Relaxed structures from a DFT study of CCCHCHCCHO adsorbed on Mo(111)

They can include metastable forms and reference structures, such as a clean host or a free molecule. Learned potentials proposed many of the starting structures, and made any amorphous part.

A slab (C6H3Mo84O), relaxed in rev-vdW-DF2 with the first 42 atoms held:
94
Lattice="11.7814 0 0 -5.8907 10.203 0 0 0 25" pbc="T T F"
Mo 9.257 0.486 6
Mo 1.683 1.943 6
Mo 5.891 3.401 6
Mo -1.683 4.859 6
Mo 2.525 6.316 6
Mo 6.732 7.774 6
Mo -0.841 9.231 6
Mo 6.732 0.972 6.909
Mo -0.841 2.429 6.909
Mo 3.366 3.887 6.909
Mo 7.574 5.344 6.909
Mo 0 6.802 6.909
Mo 4.208 8.26 6.909
Mo -3.366 9.717 6.909
Mo 0 0 7.818
Mo 4.208 1.458 7.818
Mo 8.415 2.915 7.818
Mo 0.842 4.373 7.818
Mo 5.049 5.83 7.818
Mo -2.525 7.288 7.818
Mo 1.683 8.745 7.818
Mo 9.257 0.486 8.727
Mo 1.683 1.943 8.727
Mo 5.891 3.401 8.727
Mo -1.683 4.859 8.727
Mo 2.525 6.316 8.727
Mo 6.732 7.774 8.727
Mo -0.841 9.231 8.727
Mo 6.732 0.972 9.636
Mo -0.841 2.429 9.636
Mo 3.366 3.887 9.636
Mo 7.574 5.344 9.636
Mo 0 6.802 9.636
Mo 4.208 8.26 9.636
Mo -3.366 9.717 9.636
Mo 0 0 10.545
Mo 4.208 1.458 10.545
Mo 8.415 2.915 10.545
Mo 0.842 4.373 10.545
Mo 5.049 5.83 10.545
Mo -2.525 7.288 10.545
Mo 1.683 8.745 10.545
Mo 9.256 0.496 11.459
Mo 1.687 1.931 11.479
Mo 5.89 3.406 11.464
Mo -1.682 4.862 11.462
Mo 2.524 6.318 11.456
Mo 6.744 7.777 11.47
Mo -0.85 9.229 11.469
Mo 6.721 0.966 12.389
Mo -0.833 2.422 12.382
Mo 3.367 3.881 12.379
Mo 7.579 5.342 12.39
Mo -0.005 6.81 12.392
Mo 4.207 8.26 12.38
Mo -3.349 9.72 12.395
Mo 4.198 1.445 13.309
Mo 8.416 2.927 13.289
Mo 0.845 4.353 13.259
Mo 5.042 5.845 13.285
Mo -2.532 7.285 13.327
Mo 1.672 8.746 13.284
Mo 5.893 10.196 13.295
Mo 9.204 0.483 14.229
Mo 5.888 3.377 14.248
Mo -1.612 4.875 14.237
Mo 6.746 7.81 14.242
Mo 1.69 1.967 14.303
Mo 2.506 6.307 14.254
Mo -0.871 9.263 14.3
Mo 6.733 0.974 15.038
Mo 3.429 3.949 15.014
Mo 0.046 6.875 15.031
Mo 4.204 8.279 15.001
Mo -0.88 2.35 15.067
Mo 7.463 5.351 15.054
Mo -3.358 9.71 15.125
Mo 4.266 1.579 15.795
Mo 8.428 2.956 15.784
Mo 0.928 4.436 15.8
Mo 5.022 5.857 15.771
Mo -2.474 7.139 15.806
Mo 1.697 8.754 15.758
Mo 5.79 10.168 15.793
C -2.546 4.985 16.244
C -1.498 4.022 16.522
C 0.779 2.21 16.582
C 1.996 1.313 16.664
O -4.223 10.173 17.011
H 2.773 1.724 17.393
C -0.521 4.092 17.592
C 0.541 3.147 17.659
H -0.629 4.84 18.384
H 1.229 3.182 18.512

A slab (C6H3Mo84O), relaxed in rev-vdW-DF2 with the first 42 atoms held:
94
Lattice="11.7814 0 0 -5.8907 10.203 0 0 0 25" pbc="T T F"
Mo 9.257 0.486 6
Mo 1.683 1.943 6
Mo 5.891 3.401 6
Mo -1.683 4.859 6
Mo 2.525 6.316 6
Mo 6.732 7.774 6
Mo -0.841 9.231 6
Mo 6.732 0.972 6.909
Mo -0.841 2.429 6.909
Mo 3.366 3.887 6.909
Mo 7.574 5.344 6.909
Mo 0 6.802 6.909
Mo 4.208 8.26 6.909
Mo -3.366 9.717 6.909
Mo 0 0 7.818
Mo 4.208 1.458 7.818
Mo 8.415 2.915 7.818
Mo 0.842 4.373 7.818
Mo 5.049 5.83 7.818
Mo -2.525 7.288 7.818
Mo 1.683 8.745 7.818
Mo 9.257 0.486 8.727
Mo 1.683 1.943 8.727
Mo 5.891 3.401 8.727
Mo -1.683 4.859 8.727
Mo 2.525 6.316 8.727
Mo 6.732 7.774 8.727
Mo -0.841 9.231 8.727
Mo 6.732 0.972 9.636
Mo -0.841 2.429 9.636
Mo 3.366 3.887 9.636
Mo 7.574 5.344 9.636
Mo 0 6.802 9.636
Mo 4.208 8.26 9.636
Mo -3.366 9.717 9.636
Mo 0 0 10.545
Mo 4.208 1.458 10.545
Mo 8.415 2.915 10.545
Mo 0.842 4.373 10.545
Mo 5.049 5.83 10.545
Mo -2.525 7.288 10.545
Mo 1.683 8.745 10.545
Mo 9.255 0.489 11.463
Mo 1.682 1.947 11.462
Mo 5.896 3.402 11.472
Mo -1.69 4.849 11.471
Mo 2.522 6.322 11.464
Mo 6.732 7.758 11.461
Mo -0.838 9.238 11.463
Mo 6.732 0.975 12.394
Mo -0.845 2.424 12.404
Mo 3.366 3.888 12.399
Mo 7.571 5.328 12.39
Mo -0.009 6.799 12.399
Mo 4.205 8.26 12.369
Mo -3.354 9.717 12.362
Mo 4.187 1.474 13.291
Mo 8.4 2.916 13.329
Mo 0.834 4.369 13.299
Mo 5.049 5.827 13.291
Mo -2.527 7.265 13.291
Mo 1.695 8.75 13.289
Mo 5.888 10.177 13.265
Mo 6.74 7.776 14.149
Mo 9.319 0.507 14.241
Mo 2.493 6.315 14.24
Mo -0.823 9.22 14.237
Mo 1.646 1.911 14.262
Mo 5.882 3.473 14.277
Mo -1.704 4.878 14.272
Mo -0.786 2.471 15.049
Mo 3.35 3.887 15.018
Mo -0.025 6.808 15.036
Mo -3.325 9.707 14.987
Mo 6.605 0.995 15.053
Mo 7.606 5.37 15.132
Mo 4.221 8.195 15.076
Mo 4.164 1.471 15.763
Mo 8.446 2.793 15.79
Mo 0.855 4.371 15.761
Mo 5.014 5.892 15.844
Mo -2.539 7.401 15.796
Mo 1.704 8.777 15.771
Mo -5.821 10.132 15.846
C 8.361 0.624 16.224
C 3.508 9.878 16.531
C 5.689 7.927 16.847
O 7.808 6.454 16.957
C 6.438 6.71 17.269
C 4.458 9.979 17.615
C 5.434 8.964 17.804
H 10.251 0.58 18.35
H 6.273 6.438 18.327
H 6.083 9.034 18.686

A slab (C6H3Mo84O), relaxed in rev-vdW-DF2 with the first 42 atoms held:
94
Lattice="11.7814 0 0 -5.8907 10.203 0 0 0 25" pbc="T T F"
Mo 9.257 0.486 6
Mo 1.683 1.943 6
Mo 5.891 3.401 6
Mo -1.683 4.859 6
Mo 2.525 6.316 6
Mo 6.732 7.774 6
Mo -0.841 9.231 6
Mo 6.732 0.972 6.909
Mo -0.841 2.429 6.909
Mo 3.366 3.887 6.909
Mo 7.574 5.344 6.909
Mo 0 6.802 6.909
Mo 4.208 8.26 6.909
Mo -3.366 9.717 6.909
Mo 0 0 7.818
Mo 4.208 1.458 7.818
Mo 8.415 2.915 7.818
Mo 0.842 4.373 7.818
Mo 5.049 5.83 7.818
Mo -2.525 7.288 7.818
Mo 1.683 8.745 7.818
Mo 9.257 0.486 8.727
Mo 1.683 1.943 8.727
Mo 5.891 3.401 8.727
Mo -1.683 4.859 8.727
Mo 2.525 6.316 8.727
Mo 6.732 7.774 8.727
Mo -0.841 9.231 8.727
Mo 6.732 0.972 9.636
Mo -0.841 2.429 9.636
Mo 3.366 3.887 9.636
Mo 7.574 5.344 9.636
Mo 0 6.802 9.636
Mo 4.208 8.26 9.636
Mo -3.366 9.717 9.636
Mo 0 0 10.545
Mo 4.208 1.458 10.545
Mo 8.415 2.915 10.545
Mo 0.842 4.373 10.545
Mo 5.049 5.83 10.545
Mo -2.525 7.288 10.545
Mo 1.683 8.745 10.545
Mo 9.256 0.482 11.459
Mo 1.678 1.945 11.475
Mo 5.895 3.395 11.466
Mo -1.682 4.852 11.469
Mo 2.523 6.321 11.471
Mo 6.731 7.765 11.461
Mo -0.839 9.229 11.468
Mo 6.733 0.965 12.389
Mo -0.843 2.424 12.381
Mo 3.357 3.88 12.399
Mo 7.569 5.333 12.393
Mo -0.002 6.799 12.398
Mo 4.21 8.252 12.387
Mo -3.362 9.706 12.397
Mo 0.01 0.005 13.26
Mo 4.192 1.457 13.262
Mo 8.412 2.9 13.293
Mo 0.834 4.371 13.291
Mo 5.034 5.812 13.289
Mo -2.524 7.281 13.29
Mo 1.68 8.768 13.313
Mo 9.326 0.442 14.24
Mo 1.677 1.898 14.284
Mo 5.874 3.374 14.252
Mo -1.691 4.873 14.26
Mo 2.487 6.329 14.273
Mo 6.721 7.765 14.264
Mo -0.835 9.233 14.275
Mo 3.386 3.902 15.026
Mo 7.558 5.336 15.016
Mo -0.001 6.793 15.04
Mo 4.226 8.174 15.03
Mo -3.33 9.634 15.018
Mo 6.627 0.988 15.067
Mo -0.852 2.496 15.066
Mo 8.413 2.866 15.78
Mo 0.793 4.42 15.779
Mo 5.031 5.801 15.762
Mo -2.537 7.249 15.757
Mo 1.755 8.832 15.795
Mo 5.92 10.085 15.798
Mo 4.117 1.399 15.865
C 8.412 0.668 16.242
C 9.741 1.169 16.522
C 0.702 2.105 16.6
C 2.152 2.501 16.698
H 2.306 3.636 17
O 3.009 1.79 17.49
C 10.627 0.759 17.594
C 0.178 1.257 17.651
H 10.259 0.098 18.385
H 0.831 0.959 18.477

A slab (C6H3Mo84O), relaxed in rev-vdW-DF2 with the first 42 atoms held:
94
Lattice="11.7814 0 0 -5.8907 10.203 0 0 0 25" pbc="T T F"
Mo 9.257 0.486 6
Mo 1.683 1.943 6
Mo 5.891 3.401 6
Mo -1.683 4.859 6
Mo 2.525 6.316 6
Mo 6.732 7.774 6
Mo -0.841 9.231 6
Mo 6.732 0.972 6.909
Mo -0.841 2.429 6.909
Mo 3.366 3.887 6.909
Mo 7.574 5.344 6.909
Mo 0 6.802 6.909
Mo 4.208 8.26 6.909
Mo -3.366 9.717 6.909
Mo 0 0 7.818
Mo 4.208 1.458 7.818
Mo 8.415 2.915 7.818
Mo 0.842 4.373 7.818
Mo 5.049 5.83 7.818
Mo -2.525 7.288 7.818
Mo 1.683 8.745 7.818
Mo 9.257 0.486 8.727
Mo 1.683 1.943 8.727
Mo 5.891 3.401 8.727
Mo -1.683 4.859 8.727
Mo 2.525 6.316 8.727
Mo 6.732 7.774 8.727
Mo -0.841 9.231 8.727
Mo 6.732 0.972 9.636
Mo -0.841 2.429 9.636
Mo 3.366 3.887 9.636
Mo 7.574 5.344 9.636
Mo 0 6.802 9.636
Mo 4.208 8.26 9.636
Mo -3.366 9.717 9.636
Mo 0 0 10.545
Mo 4.208 1.458 10.545
Mo 8.415 2.915 10.545
Mo 0.842 4.373 10.545
Mo 5.049 5.83 10.545
Mo -2.525 7.288 10.545
Mo 1.683 8.745 10.545
Mo 9.254 0.486 11.467
Mo 1.678 1.939 11.464
Mo 5.9 3.393 11.466
Mo -1.686 4.855 11.467
Mo 2.526 6.317 11.456
Mo 6.729 7.782 11.477
Mo -0.85 9.232 11.463
Mo 6.731 0.953 12.399
Mo -0.843 2.419 12.39
Mo 3.371 3.886 12.376
Mo 7.562 5.337 12.399
Mo -0.004 6.796 12.39
Mo 4.199 8.253 12.367
Mo -3.374 9.713 12.402
Mo 4.207 1.456 13.293
Mo 8.418 2.909 13.308
Mo 0.848 4.384 13.286
Mo 5.044 5.838 13.254
Mo -2.533 7.282 13.301
Mo 1.689 8.725 13.267
Mo 5.845 10.192 13.327
Mo 9.234 0.433 14.23
Mo 1.702 1.922 14.227
Mo -1.702 4.866 14.238
Mo 2.529 6.316 14.245
Mo 6.724 7.776 14.222
Mo 5.892 3.42 14.263
Mo -0.844 9.211 14.251
Mo -0.769 2.532 15.042
Mo 3.377 3.884 14.996
Mo 7.544 5.36 15.035
Mo -0.008 6.79 15.018
Mo -3.392 9.706 15.024
Mo 6.652 0.971 15.063
Mo 4.229 8.143 15.128
Mo -2.519 7.285 15.747
Mo 4.182 1.47 15.757
Mo 8.386 2.824 15.8
Mo 0.881 4.401 15.764
Mo 1.657 8.745 15.797
Mo 11.652 0.07 15.88
Mo 5.018 5.711 15.921
C 9.843 1.218 16.193
C 8.536 0.771 16.597
C 4.735 8.836 17.177
C 5.496 7.618 17.314
H 6.591 7.708 17.299
C 2.449 9.901 17.554
C 3.397 8.847 17.692
O 5.026 6.441 17.772
H 1.587 9.931 18.231
H 3.122 8.023 18.363

A slab (C6H3Mo84O), relaxed in rev-vdW-DF2 with the first 42 atoms held:
94
Lattice="11.7814 0 0 -5.8907 10.203 0 0 0 25" pbc="T T F"
Mo 9.257 0.486 6
Mo 1.683 1.943 6
Mo 5.891 3.401 6
Mo -1.683 4.859 6
Mo 2.525 6.316 6
Mo 6.732 7.774 6
Mo -0.841 9.231 6
Mo 6.732 0.972 6.909
Mo -0.841 2.429 6.909
Mo 3.366 3.887 6.909
Mo 7.574 5.344 6.909
Mo 0 6.802 6.909
Mo 4.208 8.26 6.909
Mo -3.366 9.717 6.909
Mo 0 0 7.818
Mo 4.208 1.458 7.818
Mo 8.415 2.915 7.818
Mo 0.842 4.373 7.818
Mo 5.049 5.83 7.818
Mo -2.525 7.288 7.818
Mo 1.683 8.745 7.818
Mo 9.257 0.486 8.727
Mo 1.683 1.943 8.727
Mo 5.891 3.401 8.727
Mo -1.683 4.859 8.727
Mo 2.525 6.316 8.727
Mo 6.732 7.774 8.727
Mo -0.841 9.231 8.727
Mo 6.732 0.972 9.636
Mo -0.841 2.429 9.636
Mo 3.366 3.887 9.636
Mo 7.574 5.344 9.636
Mo 0 6.802 9.636
Mo 4.208 8.26 9.636
Mo -3.366 9.717 9.636
Mo 0 0 10.545
Mo 4.208 1.458 10.545
Mo 8.415 2.915 10.545
Mo 0.842 4.373 10.545
Mo 5.049 5.83 10.545
Mo -2.525 7.288 10.545
Mo 1.683 8.745 10.545
Mo 9.264 0.484 11.461
Mo 1.676 1.951 11.474
Mo 5.878 3.407 11.46
Mo -1.685 4.858 11.464
Mo 2.523 6.313 11.468
Mo 6.74 7.767 11.472
Mo -0.841 9.224 11.464
Mo 6.73 0.956 12.36
Mo -0.842 2.429 12.4
Mo 3.351 3.89 12.381
Mo 7.584 5.345 12.381
Mo -0.001 6.8 12.395
Mo 4.214 8.25 12.396
Mo -3.369 9.72 12.403
Mo 4.188 1.457 13.297
Mo 8.396 2.911 13.276
Mo 0.834 4.38 13.318
Mo 5.05 5.827 13.312
Mo -2.537 7.265 13.296
Mo 1.698 8.766 13.293
Mo 5.89 10.195 13.303
Mo 5.895 3.375 14.113
Mo 9.248 0.508 14.25
Mo -1.714 4.795 14.249
Mo -0.877 9.232 14.244
Mo 1.709 1.958 14.274
Mo 2.553 6.301 14.252
Mo 6.732 7.755 14.277
Mo 6.704 0.943 15.013
Mo -0.838 2.349 15.043
Mo 0.081 6.911 15.044
Mo 4.206 8.25 15.025
Mo -3.37 9.731 15.044
Mo 3.369 3.88 15.079
Mo 7.485 5.299 15.145
Mo 4.266 1.441 15.789
Mo 0.72 4.407 15.775
Mo 5.078 5.837 15.796
Mo -2.522 7.25 15.771
Mo 1.724 8.778 15.775
Mo 5.884 10.186 15.763
Mo 8.362 2.827 15.868
C -1.106 5.596 16.203
C -2.43 5.15 16.53
O 4.283 3.291 16.963
C 6.658 4.073 16.966
C 5.568 3.202 17.334
C 9.068 4.274 17.642
C 7.766 3.823 17.88
H 5.699 2.572 18.228
H -1.911 4.008 18.337
H 7.605 3.172 18.747
